Relaxed structures from a DFT study of an adlayer of acac on Ru/Si-terminated CsCl-type RuSi(110)

They can include metastable forms and reference structures, such as a clean host or a free molecule. Learned potentials proposed many of the starting structures, and made any amorphous part.

A slab (C30H42O12Ru56Si56), relaxed in rev-vdW-DF2 with the first 56 atoms held:
196
Lattice="14.3579 0 0 -4.786 11.8446 0 0 0 27.5" pbc="T T F"
Si 3.59 0 6
Si 10.768 0 6
Ru 1.196 0.846 6
Ru 8.375 0.846 6
Si 5.982 1.692 6
Si 13.161 1.692 6
Ru 3.59 2.538 6
Ru 10.768 2.538 6
Si 1.196 3.384 6
Si 8.375 3.384 6
Ru -1.196 4.23 6
Ru 5.982 4.23 6
Si 3.59 5.076 6
Si 10.768 5.076 6
Ru 1.196 5.922 6
Ru 8.375 5.922 6
Si -1.196 6.768 6
Si 5.982 6.768 6
Ru 3.59 7.614 6
Ru 10.768 7.614 6
Si 1.197 8.46 6
Si 8.375 8.46 6
Ru -1.196 9.306 6
Ru 5.982 9.306 6
Si -3.59 10.152 6
Si 3.59 10.152 6
Ru 1.197 10.999 6
Ru 8.375 10.999 6
Si 0 0 8.072
Si 7.179 0 8.072
Ru 4.786 0.846 8.072
Ru 11.965 0.846 8.072
Si 2.393 1.692 8.072
Si 9.572 1.692 8.072
Ru 0 2.538 8.072
Ru 7.179 2.538 8.072
Si 4.786 3.384 8.072
Si 11.965 3.384 8.072
Ru 2.393 4.23 8.072
Ru 9.572 4.23 8.072
Si 0 5.076 8.072
Si 7.179 5.076 8.072
Ru -2.393 5.922 8.072
Ru 4.786 5.922 8.072
Si 2.393 6.768 8.072
Si 9.572 6.768 8.072
Ru 0 7.614 8.072
Ru 7.179 7.614 8.072
Si -2.393 8.46 8.072
Si 4.786 8.46 8.072
Ru 2.393 9.306 8.072
Ru 9.572 9.306 8.072
Si 0 10.152 8.072
Si 7.179 10.152 8.072
Ru -2.393 10.999 8.072
Ru 4.786 10.999 8.072
Ru 8.382 5.917 10.017
Ru 1.208 0.782 10.107
Ru 8.377 0.853 10.138
Ru 10.758 2.554 10.071
Ru 5.914 4.249 10.064
Ru 1.224 5.907 10.051
Si -1.226 6.735 10.117
Ru 3.652 7.619 10.136
Ru 10.743 7.687 10.073
Ru -1.205 9.309 10.057
Ru 6.041 9.297 10.058
Ru 1.196 11.002 10.148
Ru 8.394 10.981 10.132
Si 3.592 0.001 10.211
Si 10.753 0.002 10.194
Si 5.927 1.719 10.194
Si 13.145 1.687 10.192
Ru 3.558 2.485 10.152
Si 1.197 3.383 10.181
Si 8.357 3.429 10.169
Ru -1.186 4.208 10.168
Si 10.728 5.105 10.201
Si 6.001 6.731 10.209
Si 1.231 8.429 10.163
Si 8.396 8.427 10.203
Si -3.592 10.144 10.203
Si 3.591 10.149 10.195
Si 3.607 5.089 10.256
Ru -0.056 7.556 12.032
Ru 7.139 2.653 12.093
Ru 11.888 6.044 12.065
Ru 7.254 7.542 12.133
Si -0.011 9.966 12.112
Si 7.144 10.168 12.139
Ru 4.842 10.874 12.096
Si 7.156 0.187 12.174
Ru 11.96 0.892 12.153
Si 2.303 1.783 12.245
Ru 0.016 2.414 12.168
Ru 2.381 4.253 12.18
Ru 9.501 4.251 12.162
Si -2.489 8.459 12.153
Si 4.87 8.516 12.203
Ru 2.383 9.245 12.159
Si -4.698 11.812 12.192
Ru 4.788 0.757 12.254
Si 9.662 1.74 12.333
Si -0.018 4.972 12.277
Ru 4.789 5.954 12.293
Ru 9.517 9.317 12.338
Ru -2.275 10.929 12.254
Si 11.819 3.397 12.385
Si 2.186 6.658 12.381
Si 4.857 3.427 12.521
Si 7.098 5.076 12.609
Si 9.585 6.708 12.672
O 0.854 10.092 13.645
O 3.364 11.819 13.607
O -1.002 5.103 13.72
O 4.424 7.74 13.686
O 3.177 1.437 13.76
C 8.798 1.223 14.031
C 3.1 8.289 13.982
C 0.255 11.359 14.025
C 12.677 3.876 14.103
C 2.636 0.173 14.187
C 7.746 2.322 14.205
O -0.102 7.586 14.186
C -1.196 10.987 14.191
O 12.324 0.827 14.317
C -0.616 2.772 14.275
O 2.386 4.078 14.328
O 9.321 4.119 14.296
O 6.811 5.034 14.306
C 2.227 7.067 14.299
O 6.982 7.999 14.262
C 5.391 5.147 14.364
O 9.61 6.99 14.388
C 4.752 3.721 14.469
C 9.955 8.315 14.491
C 8.935 9.339 14.497
H 6.913 1.968 14.821
H -1.353 10.116 14.836
C 13.105 1.612 14.912
H 0.195 3.176 14.908
C 8.403 3.464 14.86
C 0.9 7.273 14.868
H -2.296 7.97 14.903
C 7.611 8.87 14.889
H 0.957 1.169 15.006
C 3.394 3.728 14.998
H 2.788 6.397 14.956
H 4.021 9.991 14.963
H 9.229 10.264 14.997
H 5.392 3.093 15.109
H 5.437 11.824 15.065
H 11.304 5.13 15.215
C 3.292 9.202 15.179
C 1.643 0.368 15.283
C 9.573 0.839 15.277
H 6.677 0.06 15.356
C 11.942 4.252 15.379
C -3.178 8.453 15.351
C 0.801 11.828 15.358
H 2.342 9.665 15.469
H -3.709 11.301 15.491
H 5.145 0.954 15.625
H 10.214 1.663 15.613
C 5.151 5.948 15.638
H 5.577 6.948 15.55
H -2.952 9.49 15.611
H 11.301 3.438 15.739
H 4.1 6.022 15.935
H 3.664 8.592 16.025
H 8.875 0.576 16.094
H 6.944 10.504 16.075
H 0.507 11.097 16.138
H 2.165 0.661 16.211
H -1.667 4.487 16.16
C 7.044 9.41 16.173
C 8.214 3.735 16.332
C 0.683 6.988 16.329
H 10.953 7.904 16.285
C 13.248 1.374 16.403
C 3.158 3.338 16.435
H 5.685 5.406 16.442
H 6.062 8.972 16.383
H 8.424 4.791 16.544
H 0.876 5.914 16.499
H 13.363 0.303 16.623
H 3.639 2.372 16.647
H 2.083 3.272 16.649
H -0.35 7.216 16.621
H 7.199 3.474 16.656
H -0.278 1.938 16.84
H 12.317 1.709 16.888
H 8.921 3.109 16.903
H 1.396 7.55 16.952
H 7.733 9.216 17.011
H 3.623 4.076 17.108

A slab (C35H49O14Ru56Si56), relaxed in rev-vdW-DF2 with the first 56 atoms held:
210
Lattice="14.3579 0 0 -4.786 11.8446 0 0 0 27.5" pbc="T T F"
Si 3.59 0 6
Si 10.768 0 6
Ru 1.196 0.846 6
Ru 8.375 0.846 6
Si 5.982 1.692 6
Si 13.161 1.692 6
Ru 3.59 2.538 6
Ru 10.768 2.538 6
Si 1.196 3.384 6
Si 8.375 3.384 6
Ru -1.196 4.23 6
Ru 5.982 4.23 6
Si 3.59 5.076 6
Si 10.768 5.076 6
Ru 1.196 5.922 6
Ru 8.375 5.922 6
Si -1.196 6.768 6
Si 5.982 6.768 6
Ru 3.59 7.614 6
Ru 10.768 7.614 6
Si 1.197 8.46 6
Si 8.375 8.46 6
Ru -1.196 9.306 6
Ru 5.982 9.306 6
Si -3.59 10.152 6
Si 3.59 10.152 6
Ru 1.197 10.999 6
Ru 8.375 10.999 6
Si 0 0 8.072
Si 7.179 0 8.072
Ru 4.786 0.846 8.072
Ru 11.965 0.846 8.072
Si 2.393 1.692 8.072
Si 9.572 1.692 8.072
Ru 0 2.538 8.072
Ru 7.179 2.538 8.072
Si 4.786 3.384 8.072
Si 11.965 3.384 8.072
Ru 2.393 4.23 8.072
Ru 9.572 4.23 8.072
Si 0 5.076 8.072
Si 7.179 5.076 8.072
Ru -2.393 5.922 8.072
Ru 4.786 5.922 8.072
Si 2.393 6.768 8.072
Si 9.572 6.768 8.072
Ru 0 7.614 8.072
Ru 7.179 7.614 8.072
Si -2.393 8.46 8.072
Si 4.786 8.46 8.072
Ru 2.393 9.306 8.072
Ru 9.572 9.306 8.072
Si 0 10.152 8.072
Si 7.179 10.152 8.072
Ru -2.393 10.999 8.072
Ru 4.786 10.999 8.072
Ru 1.232 0.854 10.041
Ru 6.001 4.278 10.028
Ru 3.574 7.601 10.007
Ru 6.051 9.277 10.043
Ru 8.401 10.952 10.045
Si 13.19 1.661 10.142
Ru 10.758 2.537 10.059
Ru 3.592 2.556 10.089
Ru -1.265 4.255 10.107
Ru 1.183 5.895 10.068
Ru 10.809 7.594 10.071
Ru 1.23 11.02 10.088
Si 3.592 0.012 10.226
Ru 8.392 0.862 10.203
Si 5.951 1.747 10.2
Si 1.187 3.411 10.181
Si 8.354 3.374 10.201
Si 3.6 5.099 10.197
Si 10.741 5.075 10.228
Ru 8.382 5.988 10.174
Si -1.176 6.728 10.221
Si 5.953 6.822 10.185
Si 1.194 8.44 10.201
Si 8.398 8.46 10.236
Ru -1.221 9.383 10.156
Si 3.615 10.087 10.177
Si -3.618 10.188 10.191
Si 5.987 11.808 10.179
Si -2.425 8.352 12.047
Ru 12.049 0.823 12.062
Si 2.337 1.807 12.149
Ru -0.028 2.538 12.077
Si 7.085 5.122 12.11
Ru 4.785 6.014 12.122
Ru 2.463 9.194 12.104
Ru 4.823 10.778 12.09
Si 7.101 0.113 12.164
Ru 4.755 0.799 12.198
Ru 7.057 2.694 12.166
Si 11.942 3.34 12.182
Ru 9.553 4.13 12.157
Ru 2.442 4.256 12.248
Ru 0.004 7.573 12.199
Ru 9.654 9.272 12.182
Si 7.161 10.215 12.166
Si 9.719 1.613 12.269
Ru 11.942 5.912 12.316
Ru -2.535 11.26 12.259
Ru 7.149 7.759 12.388
Si 4.784 3.45 12.623
Si 0.07 5.025 12.559
Si 9.539 6.667 12.578
Si 2.421 6.77 12.595
Si 0.145 10.082 12.611
Si 14.316 0.091 12.893
Si 4.723 8.435 13.004
O 3.342 11.715 13.57
O -1.415 10.08 13.692
C 8.816 1.103 13.941
C 7.747 2.181 14.194
C 4.34 0.345 14.329
O 9.312 3.956 14.316
O -0.332 4.946 14.267
O 9.066 6.524 14.256
C 7.743 6.962 14.337
O -0.212 7.758 14.347
O 9.858 9.178 14.309
O 0.956 10.299 14.322
C -1.671 11.303 14.258
C 2.421 4.254 14.449
C -1.708 5.143 14.36
C -2.239 6.499 14.432
O 2.347 6.677 14.438
C 7.598 8.41 14.448
O 4.767 3.593 14.492
O 9.223 11.811 14.608
H 6.935 1.784 14.813
H 1.619 3.601 14.835
H 6.832 5.049 14.797
O 4.657 8.486 14.754
H 5.582 11.737 14.78
H 4.13 1.252 14.904
H -0.1 2.554 14.872
H 12.113 3.106 14.942
C 8.433 3.262 14.878
H 11.154 6.545 14.944
C -1.257 7.441 14.949
C 0.659 11.436 14.86
H 6.703 8.745 14.964
C 8.848 8.941 14.997
C 9.728 0.733 15.093
C 3.673 3.779 15.125
C 2.124 5.599 15.068
C 6.85 6.079 15.17
H 5.821 6.458 15.156
C 12.022 4.144 15.296
H 10.398 1.565 15.354
H 10.968 4.374 15.463
H 2.192 8.782 15.539
H -3.305 10.599 15.48
C -2.392 11.188 15.575
C 13.652 0.699 15.662
C 0.038 1.979 15.809
H 1.116 1.785 15.896
H 2.158 0.333 15.975
H 9.17 0.43 15.995
C 4.248 8.739 16.004
H 7.384 11.147 16.051
H 2.388 11.536 16.134
C 1.322 11.794 16.144
H 7.223 6.063 16.212
H 12.572 4.227 16.252
C 2.932 8.908 16.328
H -1.707 10.701 16.293
H 5.962 1.007 16.395
C 8.233 3.445 16.361
C -1.471 7.904 16.357
H -2.429 8.444 16.404
C 12.649 0.199 16.451
C 1.619 5.756 16.468
C 8.997 8.912 16.494
C 3.74 3.492 16.598
H 7.159 3.486 16.599
H 1.029 6.676 16.553
H -0.287 2.589 16.653
H 8.733 4.353 16.722
H 6.137 8.031 16.724
H -0.641 8.529 16.708
H 4.434 2.662 16.79
H 1.028 4.883 16.774
H 9.28 7.875 16.759
H 9.793 9.587 16.828
H 8.647 2.568 16.886
H 0.841 11.184 16.931
H 2.755 3.259 17.022
H -1.573 7.03 17.024
C 5.361 8.745 17.017
H 8.066 9.151 17.017
H 4.134 4.371 17.14
H 5.81 9.75 17.108
H 2.465 5.868 17.17
C 2.363 9.194 17.633
C 12.058 0.637 17.698
O 1.147 8.992 17.819
H 12.356 2.757 18.025
H 5.006 8.458 18.011
O 11.066 0.026 18.138
H 3.969 10.48 18.443
C 12.603 1.799 18.51
H -0.663 1.75 18.626
C 3.142 9.837 18.77
H 3.558 9.064 19.437
H 2.426 10.417 19.366
H 12.126 1.778 19.496

A slab (C35H49O14Ru56Si56), relaxed in rev-vdW-DF2 with the first 56 atoms held:
210
Lattice="14.3579 0 0 -4.786 11.8446 0 0 0 27.5" pbc="T T F"
Si 3.59 0 6
Si 10.768 0 6
Ru 1.196 0.846 6
Ru 8.375 0.846 6
Si 5.982 1.692 6
Si 13.161 1.692 6
Ru 3.59 2.538 6
Ru 10.768 2.538 6
Si 1.196 3.384 6
Si 8.375 3.384 6
Ru -1.196 4.23 6
Ru 5.982 4.23 6
Si 3.59 5.076 6
Si 10.768 5.076 6
Ru 1.196 5.922 6
Ru 8.375 5.922 6
Si -1.196 6.768 6
Si 5.982 6.768 6
Ru 3.59 7.614 6
Ru 10.768 7.614 6
Si 1.197 8.46 6
Si 8.375 8.46 6
Ru -1.196 9.306 6
Ru 5.982 9.306 6
Si -3.59 10.152 6
Si 3.59 10.152 6
Ru 1.197 10.999 6
Ru 8.375 10.999 6
Si 0 0 8.072
Si 7.179 0 8.072
Ru 4.786 0.846 8.072
Ru 11.965 0.846 8.072
Si 2.393 1.692 8.072
Si 9.572 1.692 8.072
Ru 0 2.538 8.072
Ru 7.179 2.538 8.072
Si 4.786 3.384 8.072
Si 11.965 3.384 8.072
Ru 2.393 4.23 8.072
Ru 9.572 4.23 8.072
Si 0 5.076 8.072
Si 7.179 5.076 8.072
Ru -2.393 5.922 8.072
Ru 4.786 5.922 8.072
Si 2.393 6.768 8.072
Si 9.572 6.768 8.072
Ru 0 7.614 8.072
Ru 7.179 7.614 8.072
Si -2.393 8.46 8.072
Si 4.786 8.46 8.072
Ru 2.393 9.306 8.072
Ru 9.572 9.306 8.072
Si 0 10.152 8.072
Si 7.179 10.152 8.072
Ru -2.393 10.999 8.072
Ru 4.786 10.999 8.072
Ru 1.238 0.848 10.046
Ru 6 4.276 10.026
Ru 3.571 7.606 10.003
Ru 6.051 9.279 10.043
Ru 8.4 10.952 10.041
Si 13.201 1.665 10.136
Ru 10.764 2.535 10.057
Ru 3.594 2.555 10.108
Ru -1.263 4.267 10.108
Ru 1.197 5.883 10.106
Ru 10.796 7.593 10.07
Ru -1.231 9.374 10.133
Ru 1.237 11.021 10.069
Si 3.603 -0.001 10.218
Ru 8.386 0.879 10.212
Si 5.959 1.743 10.218
Si 1.203 3.408 10.151
Si 8.343 3.379 10.205
Si 3.619 5.1 10.207
Si 10.734 5.078 10.223
Ru 8.37 5.983 10.166
Si -1.189 6.737 10.21
Si 5.949 6.824 10.197
Si 1.188 8.457 10.195
Si 8.392 8.455 10.236
Si 3.618 10.092 10.166
Si -3.621 10.186 10.195
Si 5.994 11.815 10.178
Ru 12.079 0.832 12.059
Si 2.346 1.778 12.129
Ru 0.011 2.574 12.056
Ru 9.549 4.138 12.147
Si 7.049 5.126 12.114
Ru 4.763 6.058 12.137
Si -2.448 8.365 12.051
Ru 2.458 9.208 12.094
Ru 4.823 10.795 12.082
Si 7.133 0.077 12.191
Ru 4.776 0.735 12.208
Ru 7.047 2.698 12.191
Si 11.94 3.343 12.171
Ru -0.03 7.597 12.183
Ru 9.637 9.272 12.185
Si 7.156 10.214 12.165
Si 9.735 1.632 12.254
Ru 2.538 4.264 12.317
Ru 11.931 5.914 12.301
Ru -2.524 11.233 12.257
Ru 7.157 7.749 12.391
Si 0.075 5.061 12.496
Si 9.539 6.68 12.591
Si 2.337 6.777 12.582
Si 0.157 10.066 12.667
Si 4.753 3.235 12.75
Si 0.009 0.146 12.896
Si 4.74 8.456 12.965
O 3.394 11.735 13.602
O -1.423 10.05 13.697
C 8.864 1.135 13.94
H 2.089 3.779 13.991
C 7.79 2.205 14.215
O -0.278 4.946 14.216
O 9.353 3.985 14.296
C -1.658 5.071 14.339
O 9.073 6.54 14.275
C 7.747 6.952 14.341
O -0.311 7.77 14.336
O 9.775 9.228 14.317
C -1.686 11.259 14.284
C 4.316 0.303 14.362
C -2.255 6.389 14.447
O 2.048 6.755 14.425
O 0.957 10.27 14.366
C 7.546 8.395 14.451
O 14.085 0.094 14.613
O 4.745 3.251 14.57
C 2.791 4.547 14.572
H 0.163 2.741 14.748
O 4.504 8.522 14.707
H 5.704 11.841 14.732
H 12.294 2.984 14.846
H 6.804 5.05 14.847
H 4.106 1.211 14.932
H 6.998 1.8 14.855
C 8.488 3.291 14.881
C 0.648 11.413 14.892
H 11.14 6.379 14.967
C -1.319 7.383 14.956
H 6.637 8.653 14.982
C 8.761 8.991 15.001
C 9.818 0.802 15.069
C 3.898 3.998 15.23
C 12.136 4.001 15.235
C 2.183 5.73 15.157
C 6.847 6.09 15.193
H 5.828 6.5 15.174
H 10.456 1.66 15.323
H 11.071 4.16 15.416
H 1.498 1.871 15.486
H -3.298 10.492 15.487
C 13.931 0.924 15.648
C 0.441 2.134 15.633
C -2.4 11.099 15.601
H 2.139 8.592 15.669
C 4.183 8.994 15.917
H 2.131 0.22 16.047
H 9.29 0.476 15.981
H 5.979 10.131 15.998
H 2.404 11.598 16.117
H 12.684 4.078 16.192
H 7.22 6.097 16.235
C 1.327 11.806 16.155
H -1.698 10.599 16.293
H 7.547 11.591 16.255
H 5.915 1.012 16.405
C 8.347 3.483 16.37
C -1.526 7.826 16.374
H -2.495 8.346 16.441
C 2.9 8.896 16.385
H 0.338 2.759 16.523
C 8.889 9.035 16.498
C 12.955 0.592 16.553
C 1.743 5.865 16.58
H 0.919 6.586 16.63
H 7.291 3.447 16.67
C 4.285 4.226 16.666
H 8.802 4.429 16.691
H -0.709 8.474 16.719
C 5.328 9.582 16.688
H 9.13 8.007 16.829
H 9.698 9.705 16.811
H 8.857 2.649 16.882
H 5.147 3.589 16.897
H 4.577 5.272 16.852
H 1.436 4.898 16.996
H -1.602 6.944 17.033
H 7.958 9.333 16.992
H 0.898 11.171 16.953
H 2.553 6.282 17.199
H 5.926 8.787 17.167
H 3.467 3.979 17.356
H 5.013 10.287 17.461
C 2.382 9.111 17.722
C 12.526 1.18 17.808
O 1.149 9.053 17.906
H -1.131 3.206 18.149
O 11.449 0.814 18.307
H 0.081 1.961 18.539
C 13.366 2.197 18.568
C 3.256 9.353 18.94
H 4.163 8.732 18.953
H 3.581 10.406 18.983
H 13.017 2.213 19.608
H 2.652 9.15 19.832

A slab (C35H49O14Ru56Si56), relaxed in rev-vdW-DF2 with the first 56 atoms held:
210
Lattice="14.3579 0 0 -4.786 11.8446 0 0 0 27.5" pbc="T T F"
Si 3.59 0 6
Si 10.768 0 6
Ru 1.196 0.846 6
Ru 8.375 0.846 6
Si 5.982 1.692 6
Si 13.161 1.692 6
Ru 3.59 2.538 6
Ru 10.768 2.538 6
Si 1.196 3.384 6
Si 8.375 3.384 6
Ru -1.196 4.23 6
Ru 5.982 4.23 6
Si 3.59 5.076 6
Si 10.768 5.076 6
Ru 1.196 5.922 6
Ru 8.375 5.922 6
Si -1.196 6.768 6
Si 5.982 6.768 6
Ru 3.59 7.614 6
Ru 10.768 7.614 6
Si 1.197 8.46 6
Si 8.375 8.46 6
Ru -1.196 9.306 6
Ru 5.982 9.306 6
Si -3.59 10.152 6
Si 3.59 10.152 6
Ru 1.197 10.999 6
Ru 8.375 10.999 6
Si 0 0 8.072
Si 7.179 0 8.072
Ru 4.786 0.846 8.072
Ru 11.965 0.846 8.072
Si 2.393 1.692 8.072
Si 9.572 1.692 8.072
Ru 0 2.538 8.072
Ru 7.179 2.538 8.072
Si 4.786 3.384 8.072
Si 11.965 3.384 8.072
Ru 2.393 4.23 8.072
Ru 9.572 4.23 8.072
Si 0 5.076 8.072
Si 7.179 5.076 8.072
Ru -2.393 5.922 8.072
Ru 4.786 5.922 8.072
Si 2.393 6.768 8.072
Si 9.572 6.768 8.072
Ru 0 7.614 8.072
Ru 7.179 7.614 8.072
Si -2.393 8.46 8.072
Si 4.786 8.46 8.072
Ru 2.393 9.306 8.072
Ru 9.572 9.306 8.072
Si 0 10.152 8.072
Si 7.179 10.152 8.072
Ru -2.393 10.999 8.072
Ru 4.786 10.999 8.072
Ru 1.233 0.854 10.043
Ru 3.582 7.57 10.046
Ru 6.045 9.269 10.048
Ru 8.398 10.949 10.04
Si 13.196 1.666 10.137
Ru 3.597 2.546 10.086
Ru 10.77 2.546 10.057
Ru -1.248 4.266 10.096
Ru 5.987 4.314 10.062
Ru 1.205 5.903 10.103
Ru 10.804 7.589 10.073
Ru -1.222 9.375 10.137
Ru 1.238 11.027 10.084
Si 3.6 0.004 10.219
Ru 8.387 0.884 10.189
Si 5.955 1.758 10.203
Si 1.191 3.405 10.175
Si 8.365 3.389 10.204
Si 3.625 5.075 10.22
Si 10.746 5.077 10.231
Ru 8.379 5.982 10.18
Si -1.188 6.73 10.216
Si 1.18 8.484 10.187
Si 8.393 8.456 10.229
Si 3.62 10.098 10.17
Si -3.62 10.188 10.181
Si 5.996 11.819 10.163
Si 5.951 6.823 10.263
Si -2.429 8.367 12.045
Ru 12.059 0.826 12.052
Si 2.328 1.776 12.14
Ru -0.023 2.552 12.075
Si 7.074 5.13 12.144
Si 2.343 6.796 12.116
Ru 2.481 9.223 12.102
Ru 4.834 10.825 12.065
Si 7.11 0.134 12.168
Ru 4.76 0.783 12.198
Ru 7.076 2.697 12.168
Si 11.952 3.347 12.183
Ru 9.572 4.129 12.164
Ru 2.473 4.216 12.25
Ru -0.012 7.585 12.186
Ru 9.654 9.281 12.168
Si 7.155 10.211 12.165
Ru -2.519 11.231 12.243
Si 9.731 1.621 12.27
Ru 11.961 5.92 12.321
Ru 4.733 6.011 12.269
Ru 7.189 7.744 12.4
Si 0.095 5.029 12.596
Si 9.577 6.666 12.575
Si 0.159 10.074 12.65
Si 4.826 3.409 12.685
Si -0.019 0.091 12.852
Si 4.829 8.558 13
O 3.359 11.721 13.569
O -1.415 10.053 13.702
C 8.839 1.106 13.945
C 7.769 2.184 14.19
C 4.308 0.329 14.32
O 9.323 3.968 14.325
O -0.317 4.951 14.291
O 9.135 6.538 14.257
O -0.141 7.726 14.332
O 9.932 9.183 14.287
C -1.689 11.276 14.261
C -1.692 5.154 14.372
C -2.199 6.52 14.437
C 7.817 6.981 14.365
O 0.946 10.307 14.356
O 4.822 3.412 14.549
C 2.567 4.176 14.454
O 3.96 6.17 14.475
C 7.675 8.427 14.454
O 9.202 11.792 14.558
H -0.131 2.586 14.731
O 4.814 8.779 14.722
H 6.955 1.787 14.802
H 5.611 11.742 14.778
H 4.078 1.238 14.876
H 12.098 3.123 14.946
C 8.452 3.263 14.884
H 1.614 3.925 14.922
H 6.865 5.097 14.872
C 2.952 5.563 14.907
C 0.639 11.458 14.866
H 11.197 6.593 14.952
C -1.179 7.422 14.957
H 6.787 8.769 14.974
C 8.928 8.959 14.987
C 9.753 0.734 15.095
C 3.675 3.499 15.125
C 6.948 6.126 15.241
C 12.029 4.161 15.306
H 5.936 6.537 15.301
H 10.419 1.568 15.362
H 1.214 1.787 15.518
H 10.981 4.408 15.489
H 2.346 9.036 15.454
H -3.327 10.595 15.486
C 13.724 0.736 15.601
C 0.144 2 15.633
C -2.4 11.157 15.584
H 1.557 6.993 15.651
H 2.181 0.297 16.015
H 9.197 0.424 15.996
C 2.15 6.149 16.034
C 4.383 8.969 15.971
C 6.09 0.028 16.131
H 7.437 11.248 16.113
H 2.374 11.633 16.125
H 5.931 1.093 16.337
H 12.595 4.226 16.254
H 7.391 6.095 16.255
C 3.064 9.136 16.268
H -1.721 10.631 16.28
C 8.252 3.425 16.37
C -1.317 7.827 16.39
C 12.75 0.295 16.46
H -0.027 2.615 16.52
H 1.46 5.419 16.472
H -2.29 8.321 16.532
C 9.085 8.937 16.483
C 3.617 3.149 16.584
H 7.178 3.489 16.601
H 8.772 4.314 16.748
H 6.224 8.187 16.736
H -0.487 8.468 16.711
H 4.221 2.262 16.817
H 2.823 6.561 16.799
H 9.324 7.891 16.758
H 9.908 9.58 16.812
H 8.642 2.529 16.881
H 2.586 2.997 16.925
H 0.836 11.288 16.945
H -1.332 6.92 17.022
C 5.469 8.93 17.011
H 8.166 9.219 17.006
H 5.952 9.917 17.121
H 4.04 3.99 17.165
C 2.468 9.367 17.573
C 12.238 0.792 17.719
O 1.261 9.116 17.744
H 12.67 2.893 18.024
H 5.077 8.65 17.992
O 11.226 0.258 18.209
H 4.054 10.656 18.423
H -0.362 1.816 18.522
C 12.902 1.921 18.488
C 3.216 10.017 18.728
H 2.483 10.604 19.297
H 3.604 9.248 19.416
H 12.5 1.923 19.508
